Relaxed structures from a DFT study of the reaction N-H* + Hf(MeCp)2Me(OMe) → N-Hf(MeCp)2(OMe)* + CH4 (first ligand exchange) on β-Si3N4(0001) with 6.0 NH2 and 6.0 NH per nm²

They can include metastable forms and reference structures, such as a clean host or a free molecule. Learned potentials proposed many of the starting structures, and made any amorphous part.

A slab (C14H65HfN69OSi45), relaxed in r2SCAN+rVV10 with the first 60 atoms held:
195
Lattice="13.1581 0 0 -6.5791 11.3953 0 0 0 30" pbc="T T F"
H 10.907 0.976 6
H 6.859 1.361 6
H 1.971 1.461 6
H 4.328 4.775 6
H 0.28 5.159 6
H 8.55 5.26 6
H -2.251 8.573 6
H 6.859 8.958 6
H 1.971 9.058 6
H 4.546 1.866 6.36
H -0.657 2.727 6.36
H 9.269 3.005 6.359
H -2.033 5.664 6.36
H 5.922 6.525 6.36
H 2.689 6.803 6.359
H 4.546 9.463 6.36
H -0.657 10.323 6.36
H -3.89 10.602 6.359
N 8.772 0 7.197
Si 10.487 0.212 7.197
Si 7.731 1.379 7.197
Si 1.52 2.207 7.197
N -0.203 2.392 7.197
N 4.609 2.426 7.197
N 8.752 2.779 7.197
N 2.193 3.798 7.197
Si 3.908 4.011 7.197
Si 1.152 5.177 7.197
Si 8.099 6.006 7.197
N -1.97 6.225 7.197
N 6.376 6.191 7.197
N 2.173 6.577 7.197
N -4.386 7.597 7.197
Si -2.672 7.809 7.197
Si 7.731 8.975 7.197
Si 1.52 9.804 7.197
N -0.203 9.989 7.197
N 4.609 10.023 7.197
N -4.406 10.375 7.197
N 4.386 0 8.649
N 10.985 1.02 8.649
N 1.97 1.372 8.649
N 6.783 1.406 8.649
Si 5.059 1.591 8.649
Si -1.152 2.42 8.649
Si 9.251 3.586 8.649
N -2.193 3.799 8.649
N 4.406 4.818 8.649
N 0.203 5.205 8.649
N 8.549 5.171 8.649
Si -1.52 5.389 8.649
Si 5.427 6.218 8.649
Si 2.672 7.384 8.649
N 4.386 7.597 8.649
N -2.173 8.617 8.649
N 1.97 8.969 8.649
N 6.782 9.003 8.649
Si 5.059 9.188 8.649
Si -1.152 10.017 8.649
Si -3.908 11.183 8.649
N 8.772 0 10.13
Si 10.494 0.2 10.101
Si 7.738 1.39 10.102
Si 1.505 2.208 10.102
N -0.219 2.392 10.095
N 4.615 2.413 10.093
N 8.76 2.792 10.094
N 2.192 3.799 10.133
Si 3.914 3.999 10.102
Si 1.159 5.189 10.102
Si 8.086 6.006 10.102
N -1.962 6.211 10.095
N 6.361 6.19 10.094
N 2.181 6.591 10.095
N -4.386 7.597 10.132
Si -2.665 7.797 10.102
Si 7.738 8.987 10.102
Si 1.506 9.805 10.102
N -0.219 9.987 10.095
N 4.617 10.009 10.094
N -4.399 10.389 10.095
N 4.385 0 11.649
N 10.992 1 11.554
N 1.951 1.376 11.557
N 6.793 1.419 11.552
Si 5.074 1.587 11.555
Si -1.164 2.407 11.557
Si 9.244 3.599 11.557
N 4.411 4.803 11.555
N 0.216 5.222 11.558
N 8.533 5.174 11.557
Si -1.505 5.384 11.557
Si 5.417 6.207 11.556
Si 2.67 7.402 11.555
N 4.388 7.598 11.648
N -2.169 8.599 11.557
N 1.952 8.973 11.557
N 6.795 9.017 11.556
Si 5.075 9.186 11.557
Si -1.164 10.005 11.557
Si -3.913 11.198 11.558
N 10.964 3.797 11.652
N -0.151 2.433 12.936
N 4.559 2.455 12.933
N 8.746 2.725 12.939
N -2.018 6.249 12.94
N 6.422 6.216 12.939
N 2.181 6.527 12.938
N -0.161 10.014 12.941
N 4.555 10.049 12.938
N -4.405 10.32 12.941
Si 10.468 0.228 13.019
Si 7.714 1.362 13.021
Si 1.543 2.215 13.017
Si 3.9 4.028 13.018
Si 1.148 5.168 13.017
Si 8.117 6.004 13.02
Si -2.682 7.823 13.02
Si 7.723 8.956 13.018
Si 1.534 9.806 13.02
N 8.765 0 13.18
N 2.195 3.805 13.186
N 8.772 7.594 13.186
H 4.151 1.823 13.62
H 9.509 2.665 13.613
H -0.486 3.121 13.609
H -2.437 5.617 13.621
H 2.941 6.477 13.617
H 6.084 6.898 13.618
H 4.131 9.415 13.615
H -3.644 10.268 13.618
H -0.494 10.705 13.614
N 10.922 1.147 14.395
N 6.707 1.281 14.416
N 2.109 1.38 14.421
N 4.341 4.928 14.428
N 0.148 5.113 14.431
N 8.677 5.17 14.432
N -2.245 8.725 14.429
N 6.711 8.88 14.416
N 2.092 8.976 14.435
H 1.814 0.422 14.543
H 11.893 1.401 14.493
H -0.514 5.869 14.542
H 1.787 8.019 14.545
H 6.043 9.627 14.539
H 6.041 2.024 14.569
H 8.359 4.218 14.553
H 5.321 5.135 14.56
H -1.267 8.945 14.559
H 10.494 0.948 15.287
H 7.174 1.005 15.27
H 2.045 1.904 15.282
H 3.913 4.601 15.282
H 0.668 4.954 15.283
H 8.581 5.702 15.286
H -2.672 8.398 15.284
H 7.185 8.662 15.281
H 1.953 9.504 15.287
H -1.924 3.485 16.009
H 0.033 0.202 16.117
H -0.322 2.784 16.255
H 4.436 9.954 16.27
H 2.305 11.375 16.296
C -1.26 3.045 16.761
H -5.409 10.524 16.93
H 8.113 1.36 17.083
C -6.209 11.252 17.095
C 8.603 0.398 17.269
O 11.317 1.917 17.332
C 4.669 10.045 17.322
H -1.04 3.806 17.522
H 0.802 0.707 17.626
H 8.708 3.587 17.592
H 1.271 11.126 17.703
C 5.823 10.647 17.863
H 2.906 9.078 18.289
H 9.898 4.605 18.397
C 3.855 9.582 18.393
Hf 10.437 0.723 18.553
C 9.038 3.957 18.566
H 8.231 4.568 18.975
C 5.697 10.603 19.276
H 7.532 1.614 19.528
C 9.386 2.84 19.497
C 4.498 9.908 19.598
C 8.544 1.764 19.87
H 6.424 10.981 19.98
H -1.669 3.285 20.057
C 10.622 2.648 20.159
H 4.137 9.698 20.593
C 9.251 0.919 20.756
C 10.546 1.465 20.931
H 8.87 0.02 21.214
H 11.331 1.058 21.549

A slab (C14H65HfN69OSi45), relaxed in r2SCAN+rVV10 with the first 60 atoms held:
195
Lattice="13.1581 0 0 -6.5791 11.3953 0 0 0 30" pbc="T T F"
H 10.907 0.976 6
H 6.859 1.361 6
H 1.971 1.461 6
H 4.328 4.775 6
H 0.28 5.159 6
H 8.55 5.26 6
H -2.251 8.573 6
H 6.859 8.958 6
H 1.971 9.058 6
H 4.546 1.866 6.36
H -0.657 2.727 6.36
H 9.269 3.005 6.359
H -2.033 5.664 6.36
H 5.922 6.525 6.36
H 2.689 6.803 6.359
H 4.546 9.463 6.36
H -0.657 10.323 6.36
H -3.89 10.602 6.359
N 8.772 0 7.197
Si 10.487 0.212 7.197
Si 7.731 1.379 7.197
Si 1.52 2.207 7.197
N -0.203 2.392 7.197
N 4.609 2.426 7.197
N 8.752 2.779 7.197
N 2.193 3.798 7.197
Si 3.908 4.011 7.197
Si 1.152 5.177 7.197
Si 8.099 6.006 7.197
N -1.97 6.225 7.197
N 6.376 6.191 7.197
N 2.173 6.577 7.197
N -4.386 7.597 7.197
Si -2.672 7.809 7.197
Si 7.731 8.975 7.197
Si 1.52 9.804 7.197
N -0.203 9.989 7.197
N 4.609 10.023 7.197
N -4.406 10.375 7.197
N 4.386 0 8.649
N 10.985 1.02 8.649
N 1.97 1.372 8.649
N 6.783 1.406 8.649
Si 5.059 1.591 8.649
Si -1.152 2.42 8.649
Si 9.251 3.586 8.649
N -2.193 3.799 8.649
N 4.406 4.818 8.649
N 0.203 5.205 8.649
N 8.549 5.171 8.649
Si -1.52 5.389 8.649
Si 5.427 6.218 8.649
Si 2.672 7.384 8.649
N 4.386 7.597 8.649
N -2.173 8.617 8.649
N 1.97 8.969 8.649
N 6.782 9.003 8.649
Si 5.059 9.188 8.649
Si -1.152 10.017 8.649
Si -3.908 11.183 8.649
N 8.772 -0.001 10.131
Si 10.492 0.2 10.103
Si 7.738 1.39 10.102
Si 1.505 2.207 10.103
N -0.22 2.39 10.096
N 4.617 2.414 10.094
N 8.761 2.792 10.094
N 2.193 3.798 10.133
Si 3.914 3.999 10.101
Si 1.159 5.189 10.102
Si 8.085 6.006 10.102
N -1.962 6.211 10.095
N 6.36 6.191 10.095
N 2.181 6.59 10.094
N -4.386 7.597 10.131
Si -2.664 7.797 10.102
Si 7.738 8.987 10.101
Si 1.505 9.804 10.101
N -0.219 9.989 10.094
N 4.618 10.01 10.095
N -4.398 10.389 10.095
N 4.388 0.001 11.647
N 10.988 1.001 11.558
N 1.951 1.375 11.557
N 6.797 1.422 11.555
Si 5.078 1.588 11.555
Si -1.164 2.406 11.558
Si 9.245 3.6 11.556
N 10.964 3.796 11.649
N 4.41 4.803 11.556
N 0.214 5.217 11.555
N 8.531 5.174 11.556
Si -1.506 5.383 11.555
Si 5.416 6.208 11.556
Si 2.666 7.4 11.556
N -2.165 8.599 11.558
N 1.947 8.97 11.555
N 6.796 9.017 11.557
Si 5.075 9.185 11.557
Si -1.162 10.006 11.556
Si -3.909 11.199 11.555
N 4.385 7.598 11.651
N -0.16 2.414 12.941
N 4.556 2.453 12.933
N 8.75 2.726 12.938
N -2.021 6.247 12.937
N 6.422 6.221 12.938
N 2.181 6.51 12.934
N -0.16 10.021 12.941
N 4.562 10.049 12.941
N -4.397 10.319 12.937
Si 10.472 0.227 13.022
Si 7.72 1.364 13.025
Si 1.535 2.205 13.021
Si 3.894 4.024 13.016
Si 1.14 5.156 13.019
Si 8.117 6.005 13.019
Si -2.679 7.822 13.019
Si 7.731 8.958 13.015
Si 1.536 9.806 13.02
N 8.768 0 13.184
N 2.19 3.796 13.19
N -4.383 7.594 13.184
H 4.147 1.818 13.618
H 9.502 2.688 13.625
H -0.501 3.089 13.624
H -2.445 5.613 13.614
H 2.949 6.45 13.602
H 6.085 6.899 13.62
H 4.123 9.415 13.609
H -3.641 10.273 13.619
H -0.49 10.72 13.606
N 10.907 1.121 14.437
N 6.711 1.299 14.414
N 2.096 1.373 14.43
N 4.343 4.926 14.427
N 0.13 5.09 14.419
N 8.674 5.173 14.428
N -2.234 8.723 14.429
N 6.729 8.899 14.423
N 2.11 8.952 14.397
H 5.33 5.118 14.541
H -0.556 5.82 14.539
H 1.845 7.982 14.487
H -1.259 8.967 14.528
H 6.062 9.652 14.522
H 1.788 0.42 14.561
H 11.883 1.322 14.594
H 6.035 2.029 14.571
H 8.36 4.224 14.567
H 10.44 0.82 15.281
H 7.101 0.935 15.271
H 2.027 1.907 15.284
H 3.941 4.564 15.281
H 0.612 4.89 15.284
H 8.623 5.712 15.282
H -2.619 8.365 15.292
H 7.235 8.736 15.283
H 2.108 9.427 15.288
H 4.416 7.987 16.022
H 2.499 6.343 16.249
H 0.151 7.697 16.183
H 4.596 9.738 16.176
H 0.276 10.315 16.34
C 4.373 8.819 16.732
H 7.911 0.152 17.054
H 1.988 4.918 17.164
C 2.28 5.971 17.25
C 0.224 7.549 17.251
O 3.118 8.912 17.328
C 0.618 10.746 17.287
H 5.157 8.678 17.489
H 3.206 6.004 17.828
H -0.252 11.221 17.753
H 10.038 0.885 17.851
C 1.2 6.767 17.903
H -1.448 8.797 18.039
C -0.618 8.135 18.234
H 4.823 11.227 18.237
Hf 1.663 9.192 18.55
C 10.602 0.432 18.669
H 11.064 1.248 19.232
C 0.987 6.907 19.298
C -0.16 7.723 19.498
H 7.833 0.78 19.593
C 3.142 11.007 19.552
C 1.81 11.312 19.923
H 1.567 6.422 20.07
H 4.422 9.268 20.076
C 3.48 9.787 20.186
H -0.583 7.998 20.452
C 1.334 10.297 20.784
C 2.37 9.346 20.944
H 0.354 10.256 21.235
H 2.325 8.45 21.542

A slab (C14H65HfN69OSi45), relaxed in r2SCAN+rVV10 with the first 60 atoms held:
195
Lattice="13.1581 0 0 -6.5791 11.3953 0 0 0 30" pbc="T T F"
H 10.907 0.976 6
H 6.859 1.361 6
H 1.971 1.461 6
H 4.328 4.775 6
H 0.28 5.159 6
H 8.55 5.26 6
H -2.251 8.573 6
H 6.859 8.958 6
H 1.971 9.058 6
H 4.546 1.866 6.36
H -0.657 2.727 6.36
H 9.269 3.005 6.359
H -2.033 5.664 6.36
H 5.922 6.525 6.36
H 2.689 6.803 6.359
H 4.546 9.463 6.36
H -0.657 10.323 6.36
H -3.89 10.602 6.359
N 8.772 0 7.197
Si 10.487 0.212 7.197
Si 7.731 1.379 7.197
Si 1.52 2.207 7.197
N -0.203 2.392 7.197
N 4.609 2.426 7.197
N 8.752 2.779 7.197
N 2.193 3.798 7.197
Si 3.908 4.011 7.197
Si 1.152 5.177 7.197
Si 8.099 6.006 7.197
N -1.97 6.225 7.197
N 6.376 6.191 7.197
N 2.173 6.577 7.197
N -4.386 7.597 7.197
Si -2.672 7.809 7.197
Si 7.731 8.975 7.197
Si 1.52 9.804 7.197
N -0.203 9.989 7.197
N 4.609 10.023 7.197
N -4.406 10.375 7.197
N 4.386 0 8.649
N 10.985 1.02 8.649
N 1.97 1.372 8.649
N 6.783 1.406 8.649
Si 5.059 1.591 8.649
Si -1.152 2.42 8.649
Si 9.251 3.586 8.649
N -2.193 3.799 8.649
N 4.406 4.818 8.649
N 0.203 5.205 8.649
N 8.549 5.171 8.649
Si -1.52 5.389 8.649
Si 5.427 6.218 8.649
Si 2.672 7.384 8.649
N 4.386 7.597 8.649
N -2.173 8.617 8.649
N 1.97 8.969 8.649
N 6.782 9.003 8.649
Si 5.059 9.188 8.649
Si -1.152 10.017 8.649
Si -3.908 11.183 8.649
N 8.772 0 10.13
Si 10.494 0.201 10.103
Si 7.738 1.391 10.103
Si 1.506 2.208 10.102
N -0.218 2.393 10.094
N 4.618 2.413 10.096
N 8.759 2.793 10.095
N 2.193 3.798 10.133
Si 3.915 3.999 10.103
Si 1.159 5.188 10.102
Si 8.085 6.006 10.102
N -1.961 6.212 10.095
N 6.36 6.19 10.095
N 2.182 6.589 10.093
N -4.385 7.597 10.131
Si -2.664 7.797 10.102
Si 7.739 8.987 10.102
Si 1.505 9.805 10.098
N -0.219 9.99 10.094
N 4.618 10.01 10.094
N -4.398 10.389 10.095
N 1.951 8.971 11.548
N 4.386 0.001 11.65
N 10.992 1.003 11.556
N 1.954 1.376 11.556
N 6.796 1.42 11.56
Si 5.076 1.587 11.558
Si -1.163 2.409 11.555
Si 9.247 3.602 11.557
N -2.193 3.799 11.649
N 4.413 4.799 11.559
N 0.216 5.22 11.558
N 8.53 5.175 11.557
Si -1.504 5.386 11.558
Si 5.416 6.206 11.557
Si 2.669 7.399 11.552
N 4.387 7.597 11.648
N -2.166 8.599 11.557
N 6.795 9.016 11.556
Si 5.076 9.185 11.556
Si -1.163 10.006 11.556
Si -3.912 11.198 11.557
N -0.155 2.422 12.935
N 4.567 2.45 12.944
N 8.756 2.727 12.94
N 6.42 6.219 12.94
N -2.019 6.25 12.94
N 2.186 6.513 12.931
N -0.153 10.027 12.936
N 4.564 10.051 12.937
N -4.405 10.321 12.938
Si 10.482 0.231 13.024
Si 7.728 1.365 13.022
Si 1.538 2.207 13.019
Si 3.901 4.023 13.023
Si 1.148 5.157 13.018
Si 8.115 6.007 13.021
Si -2.685 7.825 13.019
Si 7.723 8.96 13.02
Si 1.543 9.812 13.006
N 8.777 0.003 13.181
N 2.196 3.795 13.188
N 8.769 7.596 13.183
H 4.147 1.817 13.625
H 9.516 2.68 13.619
H -0.501 3.09 13.621
H -2.449 5.617 13.615
H 2.956 6.45 13.598
H 6.081 6.899 13.621
H 4.137 9.417 13.612
H -3.648 10.274 13.62
H -0.486 10.714 13.611
N 10.922 1.133 14.426
N 6.743 1.295 14.448
N 2.096 1.374 14.428
N 4.334 4.932 14.429
N 0.151 5.102 14.429
N 8.679 5.177 14.428
H 1.82 7.979 14.442
N -2.241 8.735 14.417
N 2.113 8.944 14.381
N 6.718 8.896 14.426
H -1.263 8.955 14.526
H 1.785 0.423 14.562
H 11.899 1.34 14.569
H 6.074 2.045 14.567
H 8.372 4.225 14.564
H 5.31 5.153 14.565
H -0.548 5.819 14.558
H 6.063 9.654 14.554
H 10.463 0.857 15.284
H 7.293 1.163 15.288
H 2.025 1.91 15.282
H 3.903 4.617 15.287
H 0.614 4.85 15.29
H 8.616 5.713 15.283
H -2.639 8.414 15.289
H 7.205 8.677 15.285
H 2.021 9.423 15.265
H -0.113 10.346 16.13
H 2.369 11.111 16.172
H 0.238 7.682 16.259
H 4.191 9.008 16.268
H 2.558 6.909 16.439
C -0.193 9.731 17.015
C -0.004 8.332 17.086
C 3.911 8.503 17.18
C 3.043 7.399 17.27
C 2.429 11.168 17.263
H 10.035 0.059 17.517
H 8.354 0.597 17.573
H 5.843 0.874 17.775
C -0.527 10.212 18.306
C -0.211 7.939 18.432
Hf 1.861 9.315 18.439
C 4.342 8.825 18.493
C 2.922 7.054 18.643
C 5.762 0.24 18.658
H -0.158 6.932 18.817
H 4.99 9.647 18.764
H 2.338 6.24 19.047
H 4.749 0.346 19.054
C -0.543 9.097 19.175
H 6.452 0.628 19.412
C 3.757 7.915 19.399
H -0.745 9.126 20.236
O 2.033 10.154 20.174
C 3.971 7.877 20.875
H 4.838 7.259 21.123
H 4.147 8.878 21.268
H 8.498 0.354 21.447
H 3.107 7.457 21.393
H 0.478 10.715 21.416
C 1.575 10.712 21.358
H 1.956 10.157 22.223

A slab (C14H65HfN69OSi45), relaxed in r2SCAN+rVV10 with the first 60 atoms held:
195
Lattice="13.1581 0 0 -6.5791 11.3953 0 0 0 30" pbc="T T F"
H 10.907 0.976 6
H 6.859 1.361 6
H 1.971 1.461 6
H 4.328 4.775 6
H 0.28 5.159 6
H 8.55 5.26 6
H -2.251 8.573 6
H 6.859 8.958 6
H 1.971 9.058 6
H 4.546 1.866 6.36
H -0.657 2.727 6.36
H 9.268 3.005 6.359
H -2.033 5.664 6.36
H 5.922 6.525 6.36
H 2.69 6.803 6.359
H 4.546 9.463 6.36
H -0.657 10.323 6.36
H -3.89 10.602 6.359
N 8.772 0 7.197
Si 10.487 0.212 7.197
Si 7.731 1.378 7.197
Si 1.52 2.207 7.197
N -0.203 2.392 7.197
N 4.609 2.426 7.197
N 8.752 2.779 7.197
N 2.193 3.798 7.197
Si 3.908 4.011 7.197
Si 1.152 5.177 7.197
Si 8.099 6.006 7.197
N -1.97 6.225 7.197
N 6.376 6.19 7.197
N 2.173 6.577 7.197
N -4.386 7.597 7.197
Si -2.672 7.809 7.197
Si 7.731 8.975 7.197
Si 1.52 9.804 7.197
N -0.203 9.989 7.197
N 4.609 10.023 7.197
N -4.406 10.375 7.197
N 4.386 0 8.649
N 10.985 1.02 8.649
N 1.97 1.372 8.649
N 6.782 1.406 8.649
Si 5.059 1.591 8.649
Si -1.152 2.42 8.649
Si 9.251 3.586 8.649
N -2.193 3.798 8.649
N 4.406 4.818 8.649
N 0.203 5.205 8.649
N 8.549 5.171 8.649
Si -1.52 5.39 8.649
Si 5.427 6.218 8.649
Si 2.672 7.384 8.649
N 4.386 7.597 8.649
N -2.173 8.617 8.649
N 1.97 8.969 8.649
N 6.782 9.003 8.649
Si 5.059 9.188 8.649
Si -1.152 10.017 8.649
Si -3.908 11.183 8.649
N 8.772 0 10.131
Si 10.494 0.2 10.102
Si 7.738 1.39 10.102
Si 1.505 2.208 10.102
N -0.219 2.393 10.095
N 4.615 2.413 10.094
N 8.76 2.792 10.094
N 2.192 3.799 10.133
Si 3.914 3.999 10.102
Si 1.159 5.189 10.102
Si 8.086 6.006 10.102
N -1.963 6.211 10.096
N 6.361 6.19 10.095
N 2.181 6.59 10.095
N -4.386 7.597 10.132
Si -2.665 7.797 10.102
Si 7.737 8.988 10.102
Si 1.506 9.805 10.103
N -0.22 9.988 10.095
N 4.617 10.01 10.095
N -4.399 10.389 10.095
N 4.385 0 11.65
N 10.992 1 11.555
N 1.951 1.376 11.557
N 6.793 1.42 11.553
Si 5.074 1.587 11.555
Si -1.164 2.407 11.557
Si 9.244 3.599 11.558
N 4.411 4.803 11.555
N 0.216 5.222 11.558
N 8.532 5.174 11.557
Si -1.506 5.385 11.557
Si 5.417 6.208 11.556
Si 2.67 7.402 11.555
N 4.388 7.598 11.648
N -2.169 8.599 11.558
N 1.952 8.973 11.557
N 6.795 9.018 11.557
Si 5.075 9.186 11.557
Si -1.164 10.005 11.557
Si -3.913 11.198 11.558
N 10.964 3.797 11.652
N -0.151 2.433 12.936
N 4.559 2.455 12.933
N 8.746 2.725 12.939
N -2.018 6.249 12.94
N 6.422 6.217 12.939
N 2.181 6.527 12.939
N -0.161 10.014 12.941
N 4.555 10.049 12.938
N -4.405 10.32 12.941
Si 10.468 0.228 13.019
Si 7.714 1.362 13.021
Si 1.543 2.215 13.017
Si 3.9 4.029 13.019
Si 1.148 5.168 13.017
Si 8.117 6.005 13.02
Si -2.682 7.823 13.021
Si 7.723 8.956 13.019
Si 1.534 9.805 13.021
N 8.765 0 13.18
N 2.195 3.805 13.186
N 8.772 7.594 13.186
H 4.148 1.823 13.619
H 9.509 2.665 13.613
H -0.486 3.121 13.61
H -2.438 5.617 13.622
H 2.941 6.477 13.617
H 6.085 6.9 13.618
H 4.131 9.415 13.616
H -3.644 10.267 13.618
H -0.494 10.705 13.614
N 10.922 1.147 14.396
N 6.707 1.28 14.416
N 2.11 1.38 14.421
N 4.341 4.93 14.428
N 0.148 5.114 14.431
N 8.676 5.169 14.432
N -2.245 8.725 14.43
N 6.71 8.881 14.417
N 2.092 8.976 14.436
H 1.815 0.422 14.542
H 11.893 1.402 14.494
H -0.515 5.869 14.541
H 1.787 8.019 14.546
H 6.042 9.628 14.537
H 6.039 2.021 14.567
H 8.359 4.217 14.551
H 5.321 5.137 14.557
H -1.267 8.945 14.56
H 10.494 0.948 15.287
H 7.173 1.005 15.27
H 2.044 1.903 15.282
H 3.916 4.6 15.283
H 0.668 4.957 15.284
H 8.579 5.7 15.287
H -2.672 8.398 15.285
H 7.185 8.666 15.282
H 1.954 9.505 15.288
H -1.933 3.485 15.996
H 0.031 0.207 16.112
H -0.326 2.8 16.255
H 4.44 9.951 16.284
H 2.319 11.378 16.292
C -1.27 3.056 16.754
H -5.405 10.539 16.93
H 8.113 1.354 17.083
C -6.207 11.266 17.091
C 8.613 0.396 17.267
O 11.313 1.927 17.329
C 4.677 10.05 17.335
H -1.06 3.825 17.51
H 0.802 0.726 17.614
H 8.667 3.563 17.577
H 1.287 11.116 17.698
C 5.83 10.662 17.867
H 2.922 9.082 18.315
H 9.846 4.606 18.366
C 3.869 9.591 18.411
C 8.997 3.948 18.545
Hf 10.441 0.734 18.556
H 8.182 4.552 18.952
C 5.709 10.627 19.281
H 7.53 1.589 19.534
C 9.364 2.845 19.486
C 4.515 9.928 19.612
C 8.54 1.759 19.872
H -1.697 3.328 20.035
H 6.436 11.013 19.981
C 10.605 2.678 20.144
H 4.158 9.723 20.609
C 9.263 0.933 20.762
C 10.55 1.5 20.926
H 8.897 0.032 21.229
H 11.344 1.111 21.546

A slab (C13H61HfN69OSi45), relaxed in r2SCAN+rVV10 with the first 60 atoms held:
190
Lattice="13.1581 0 0 -6.5791 11.3953 0 0 0 30" pbc="T T F"
H 10.907 0.976 6
H 6.859 1.361 6
H 1.971 1.461 6
H 4.328 4.775 6
H 0.28 5.159 6
H 8.55 5.26 6
H -2.251 8.573 6
H 6.859 8.958 6
H 1.971 9.058 6
H 4.546 1.866 6.36
H -0.657 2.727 6.36
H 9.269 3.005 6.359
H -2.033 5.664 6.36
H 5.922 6.525 6.36
H 2.689 6.803 6.359
H 4.546 9.463 6.36
H -0.657 10.323 6.36
H -3.89 10.602 6.359
N 8.772 0 7.197
Si 10.487 0.212 7.197
Si 7.731 1.379 7.197
Si 1.52 2.207 7.197
N -0.203 2.392 7.197
N 4.609 2.426 7.197
N 8.752 2.779 7.197
N 2.193 3.798 7.197
Si 3.908 4.011 7.197
Si 1.152 5.177 7.197
Si 8.099 6.006 7.197
N -1.97 6.225 7.197
N 6.376 6.191 7.197
N 2.173 6.577 7.197
N -4.386 7.597 7.197
Si -2.672 7.809 7.197
Si 7.731 8.975 7.197
Si 1.52 9.804 7.197
N -0.203 9.989 7.197
N 4.609 10.023 7.197
N -4.406 10.375 7.197
N 4.386 0 8.649
N 10.985 1.02 8.649
N 1.97 1.372 8.649
N 6.783 1.406 8.649
Si 5.059 1.591 8.649
Si -1.152 2.42 8.649
Si 9.251 3.586 8.649
N -2.193 3.799 8.649
N 4.406 4.818 8.649
N 0.203 5.205 8.649
N 8.549 5.171 8.649
Si -1.52 5.389 8.649
Si 5.427 6.218 8.649
Si 2.672 7.384 8.649
N 4.386 7.597 8.649
N -2.173 8.617 8.649
N 1.97 8.969 8.649
N 6.782 9.003 8.649
Si 5.059 9.188 8.649
Si -1.152 10.017 8.649
Si -3.908 11.183 8.649
Si 10.49 0.199 10.098
Si 7.739 1.386 10.102
Si 1.507 2.21 10.1
N -0.217 2.395 10.093
N 4.616 2.414 10.095
N 8.762 2.789 10.094
N 2.192 3.802 10.132
Si 3.913 3.998 10.101
Si 1.158 5.193 10.104
Si 8.084 6.006 10.101
N -1.962 6.21 10.095
N 6.359 6.19 10.095
N 2.18 6.595 10.1
N -4.386 7.596 10.128
Si -2.664 7.796 10.097
Si 7.738 8.987 10.098
Si 1.507 9.798 10.118
N -0.218 9.987 10.095
N 4.612 10.006 10.093
N -4.4 10.389 10.092
N 2.193 11.391 10.129
N 10.993 1.003 11.546
N -2.167 8.599 11.546
N 6.789 9.017 11.547
N 4.386 0.002 11.643
N 1.956 1.379 11.553
N 6.796 1.425 11.555
Si 5.078 1.587 11.555
Si -1.161 2.407 11.554
Si 9.247 3.598 11.555
N -2.192 3.798 11.65
N 4.41 4.798 11.557
N 0.217 5.225 11.562
N 8.528 5.17 11.553
Si -1.505 5.385 11.558
Si 5.412 6.204 11.555
Si 2.659 7.404 11.567
N 1.937 8.97 11.59
Si 5.069 9.181 11.553
Si -1.161 10.007 11.555
Si -3.91 11.2 11.55
N 4.382 7.594 11.657
N -0.154 2.417 12.934
N 4.575 2.448 12.944
N 8.751 2.732 12.942
N 6.413 6.21 12.94
N -2.027 6.25 12.941
N -0.168 10.039 12.944
N 4.551 10.047 12.933
N -4.404 10.322 12.926
Si 10.47 0.231 13.004
Si 7.726 1.365 13.019
Si 1.539 2.204 13.018
Si 3.903 4.015 13.018
Si 1.146 5.154 13.024
Si 8.108 5.999 13.014
N 2.19 6.514 12.957
Si -2.702 7.822 12.997
Si 7.726 8.961 13.001
Si 1.528 9.811 13.08
N 8.771 0.007 13.155
N 2.198 3.794 13.188
N 8.757 7.589 13.163
H 4.171 1.815 13.632
H 9.51 2.676 13.622
H -0.5 3.08 13.626
H -2.474 5.618 13.606
H 2.979 6.402 13.597
H 6.095 6.912 13.608
H 4.113 9.428 13.614
H -3.642 10.255 13.602
H -0.501 10.749 13.596
H 1.914 8.004 14.349
N 10.915 1.119 14.413
N 6.756 1.271 14.45
N 2.1 1.369 14.426
N 4.341 4.924 14.428
N 0.133 5.079 14.422
N 8.676 5.179 14.426
N -2.277 8.769 14.366
N 6.722 8.907 14.398
H -1.301 9.023 14.412
H 1.799 0.412 14.547
H 5.324 5.134 14.543
H -0.58 5.788 14.514
N 1.985 9.011 14.535
H 6.055 9.658 14.5
H 11.897 1.299 14.561
H 8.374 4.224 14.561
H 6.123 2.03 14.658
H 10.468 0.727 15.231
H 4.513 7.856 15.168
H 7.287 0.972 15.26
H 2.019 1.897 15.284
H 3.95 4.55 15.283
H 0.611 4.904 15.294
H 8.603 5.717 15.278
H -2.621 8.449 15.26
H 7.183 8.691 15.271
H -0.385 7.672 15.837
H -0.827 10.348 15.894
C 4.259 8.081 16.19
H 5.212 10.067 16.535
Hf 2.103 9.354 16.586
O 2.413 11.285 16.649
C -0.184 8.338 16.661
C -0.404 9.743 16.682
H 9.173 1.926 16.807
H 3.006 6.339 16.767
C 4.631 9.235 16.91
C 3.455 7.285 17.034
C 9.496 1.009 17.313
H 10.595 1.008 17.324
H 6.707 0.963 17.616
C 0.406 7.977 17.884
C 0.019 10.24 17.933
H 0.7 6.98 18.173
C 4.091 9.145 18.223
C 3.376 7.934 18.293
C 6.451 0.251 18.402
H 9.153 1.049 18.352
H 5.415 0.444 18.693
C 0.553 9.157 18.663
H 4.818 11.004 19.01
H 2.856 7.569 19.165
H 7.08 0.456 19.269
C 4.305 10.105 19.349
H 0.971 9.219 19.658
H 3.365 10.412 19.816
H 4.918 9.649 20.13
